Relaxed structures from a DFT study of CH3N adsorbed on Si-terminated hexagonal MoSi2(10-11)

They can include metastable forms and reference structures, such as a clean host or a free molecule. Learned potentials proposed many of the starting structures, and made any amorphous part.

A slab (CH3Mo18NSi42), relaxed in rev-vdW-DF2 with the first 27 atoms held:
65
Lattice="10.3614 0 0 -1.1248 10.3002 0 0 0 22.5" pbc="T T F"
Si 4.466 0.665 6
Si 9.451 2.389 6.018
Si 7.545 4.098 6
Si 2.169 5.822 6.018
Si 0.262 7.532 6
Si 5.248 9.255 6.018
Si 1.502 1.751 6.596
Si 4.58 5.184 6.596
Si 7.659 8.617 6.596
Si 7.383 1.099 7.139
Mo 5.476 2.832 7.148
Si 0.1 4.532 7.139
Mo 8.555 6.265 7.148
Si 3.179 7.965 7.139
Mo 1.273 9.699 7.148
Mo 9.818 0.487 7.717
Mo 2.536 3.92 7.717
Mo 5.614 7.354 7.717
Si 3.408 1.566 8.296
Mo 8.417 3.292 8.287
Si 6.487 4.999 8.296
Mo 1.134 6.726 8.287
Si -0.796 8.433 8.296
Mo 4.213 10.159 8.287
Si 0.491 2.657 8.839
Si 3.57 6.09 8.839
Si 6.649 9.524 8.839
Si 1.386 0.378 9.38
Si 6.369 2.094 9.432
Si 4.472 3.804 9.365
Si 9.432 5.528 9.421
Si 7.541 7.245 9.353
Si 2.166 8.982 9.42
Si 8.781 1.475 10.104
Si 1.49 4.904 10.058
Si 4.573 8.355 10.083
Mo 2.337 2.56 10.485
Mo 5.424 5.991 10.478
Si 0.07 7.693 10.547
Mo 8.511 9.406 10.501
Si 4.293 0.846 10.591
Si 7.349 4.269 10.572
Mo 2.505 7.078 11.147
Mo 6.727 0.197 11.21
Mo 9.781 3.645 11.198
Mo 5.25 3.065 11.603
Mo 8.286 6.442 11.586
Mo 1.082 9.925 11.601
Si 6.458 8.129 11.829
Si 0.304 1.279 11.868
Si 3.368 4.718 11.855
Si 7.658 2.465 12.243
Si 3.472 9.271 12.226
Si 0.352 5.921 12.267
Si 3.228 1.742 12.826
Si 6.249 5.161 12.835
Si 4.536 6.875 12.82
Si 1.496 3.469 12.86
Si -0.752 8.739 12.923
Si 7.71 10.244 12.857
N 9.592 6.943 13.336
H 9.131 5.425 14.742
C 9.243 6.519 14.712
H 8.29 6.972 15.018
H -0.325 6.823 15.415

A slab (CH3Mo18NSi42), relaxed in rev-vdW-DF2 with the first 27 atoms held:
65
Lattice="10.3614 0 0 -1.1248 10.3002 0 0 0 22.5" pbc="T T F"
Si 4.466 0.665 6
Si 9.451 2.389 6.018
Si 7.545 4.098 6
Si 2.169 5.822 6.018
Si 0.262 7.532 6
Si 5.248 9.255 6.018
Si 1.502 1.751 6.596
Si 4.58 5.184 6.596
Si 7.659 8.617 6.596
Si 7.383 1.099 7.139
Mo 5.476 2.832 7.148
Si 0.1 4.532 7.139
Mo 8.555 6.265 7.148
Si 3.179 7.965 7.139
Mo 1.273 9.699 7.148
Mo 9.818 0.487 7.717
Mo 2.536 3.92 7.717
Mo 5.614 7.354 7.717
Si 3.408 1.566 8.296
Mo 8.417 3.292 8.287
Si 6.487 4.999 8.296
Mo 1.134 6.726 8.287
Si -0.796 8.433 8.296
Mo 4.213 10.159 8.287
Si 0.491 2.657 8.839
Si 3.57 6.09 8.839
Si 6.649 9.524 8.839
Si 1.383 0.377 9.353
Si 6.37 2.115 9.42
Si 4.464 3.811 9.38
Si 9.448 5.527 9.432
Si 7.551 7.237 9.365
Si 2.149 8.962 9.422
Si 8.777 1.488 10.083
Si 1.499 4.909 10.104
Si 4.569 8.337 10.058
Si 4.273 0.826 10.546
Mo 2.354 2.539 10.502
Mo 5.416 5.993 10.485
Mo 8.504 9.425 10.477
Si 7.372 4.279 10.591
Si 0.067 7.703 10.572
Mo 6.709 0.212 11.146
Mo 9.806 3.63 11.21
Mo 2.498 7.079 11.198
Mo 5.285 3.059 11.601
Mo 8.328 6.499 11.603
Mo 1.004 9.876 11.588
Si 0.3 1.262 11.828
Si 3.383 4.713 11.868
Si 6.447 8.151 11.856
Si 7.676 2.404 12.226
Si 0.376 5.898 12.243
Si 3.431 9.356 12.268
Si 8.738 0.009 12.819
Si 6.307 5.175 12.825
Si 9.326 8.595 12.836
Si 3.452 1.874 12.923
Si 1.552 3.378 12.857
Si 4.575 6.903 12.861
N 3.434 0.079 13.337
H 1.843 8.861 14.742
C 1.96 9.955 14.712
H 2.134 0.111 15.022
H 2.755 10.254 15.417

A slab (CH3Mo18NSi42), relaxed in rev-vdW-DF2 with the first 27 atoms held:
65
Lattice="10.3614 0 0 -1.1248 10.3002 0 0 0 22.5" pbc="T T F"
Si 4.466 0.665 6
Si 9.451 2.389 6.018
Si 7.545 4.098 6
Si 2.169 5.822 6.018
Si 0.262 7.532 6
Si 5.248 9.255 6.018
Si 1.502 1.751 6.596
Si 4.58 5.184 6.596
Si 7.659 8.617 6.596
Si 7.383 1.099 7.139
Mo 5.476 2.832 7.148
Si 0.1 4.532 7.139
Mo 8.555 6.265 7.148
Si 3.179 7.965 7.139
Mo 1.273 9.699 7.148
Mo 9.818 0.487 7.717
Mo 2.536 3.92 7.717
Mo 5.614 7.354 7.717
Si 3.408 1.566 8.296
Mo 8.417 3.292 8.287
Si 6.487 4.999 8.296
Mo 1.134 6.726 8.287
Si -0.796 8.433 8.296
Mo 4.213 10.159 8.287
Si 0.491 2.657 8.839
Si 3.57 6.09 8.839
Si 6.649 9.524 8.839
Si 1.394 0.372 9.374
Si 6.374 2.103 9.427
Si 4.476 3.79 9.398
Si 9.434 5.535 9.421
Si 7.544 7.237 9.37
Si 2.164 8.97 9.415
Si 8.768 1.476 10.062
Si 1.469 4.911 10.062
Si 4.569 8.335 10.076
Mo 2.377 2.556 10.495
Mo 5.404 5.969 10.494
Mo 8.5 9.424 10.484
Si 4.273 0.816 10.568
Si 7.354 4.257 10.599
Si 0.062 7.694 10.573
Mo 6.712 0.164 11.157
Mo 9.796 3.621 11.157
Mo 2.493 7.085 11.175
Mo 8.338 6.486 11.606
Mo 1.04 9.906 11.623
Mo 5.294 3.043 11.729
Si 0.243 1.254 11.827
Si 3.348 4.755 11.763
Si 6.48 8.133 11.84
Si 7.706 2.38 12.24
Si 0.359 5.861 12.249
Si 3.467 9.276 12.227
Si 1.435 3.522 12.832
Si 6.355 5.213 12.833
Si 4.541 6.865 12.847
Si 9.367 8.588 12.825
Si 2.868 1.622 12.883
Si 7.623 10.299 12.86
N 4.434 2.206 13.377
H 6.005 1.576 14.637
C 4.998 2.026 14.705
H 5.106 3.004 15.207
H 4.37 1.375 15.336

A slab (CH3Mo18NSi42), relaxed in rev-vdW-DF2 with the first 27 atoms held:
65
Lattice="10.3614 0 0 -1.1248 10.3002 0 0 0 22.5" pbc="T T F"
Si 4.466 0.665 6
Si 9.451 2.389 6.018
Si 7.545 4.098 6
Si 2.169 5.822 6.018
Si 0.262 7.532 6
Si 5.248 9.255 6.018
Si 1.502 1.751 6.596
Si 4.58 5.184 6.596
Si 7.659 8.617 6.596
Si 7.383 1.099 7.139
Mo 5.476 2.832 7.148
Si 0.1 4.532 7.139
Mo 8.555 6.265 7.148
Si 3.179 7.965 7.139
Mo 1.273 9.699 7.148
Mo 9.818 0.487 7.717
Mo 2.536 3.92 7.717
Mo 5.614 7.354 7.717
Si 3.408 1.566 8.296
Mo 8.417 3.292 8.287
Si 6.487 4.999 8.296
Mo 1.134 6.726 8.287
Si -0.796 8.433 8.296
Mo 4.213 10.159 8.287
Si 0.491 2.657 8.839
Si 3.57 6.09 8.839
Si 6.649 9.524 8.839
Si 1.391 0.376 9.378
Si 6.368 2.104 9.427
Si 4.471 3.802 9.372
Si 9.438 5.546 9.422
Si 7.544 7.24 9.376
Si 2.153 8.965 9.431
Si 8.766 1.472 10.072
Si 1.468 4.92 10.076
Si 4.562 8.346 10.089
Mo 2.345 2.558 10.523
Mo 5.425 5.991 10.471
Mo 8.498 9.42 10.476
Si 4.28 0.831 10.56
Si 7.349 4.271 10.582
Si 0.076 7.706 10.596
Mo 6.709 0.182 11.166
Mo 9.751 3.633 11.152
Mo 2.512 7.044 11.206
Mo 5.264 3.045 11.618
Mo 8.348 6.484 11.612
Mo 1.06 9.912 11.62
Si 0.275 1.24 11.804
Si 3.439 4.721 11.766
Si 6.48 8.141 11.83
Si 7.656 2.404 12.225
Si 3.455 9.303 12.24
Si 0.362 5.838 12.273
Si 1.369 3.535 12.727
Si 8.773 0.012 12.837
Si 6.325 5.159 12.825
Si 4.593 6.873 12.83
Si 9.373 8.607 12.826
Si 3.281 1.73 12.858
N 2.129 2.62 13.956
C 1.867 2.362 15.36
H 1.417 1.362 15.501
H 1.17 3.11 15.764
H 2.8 2.407 15.945
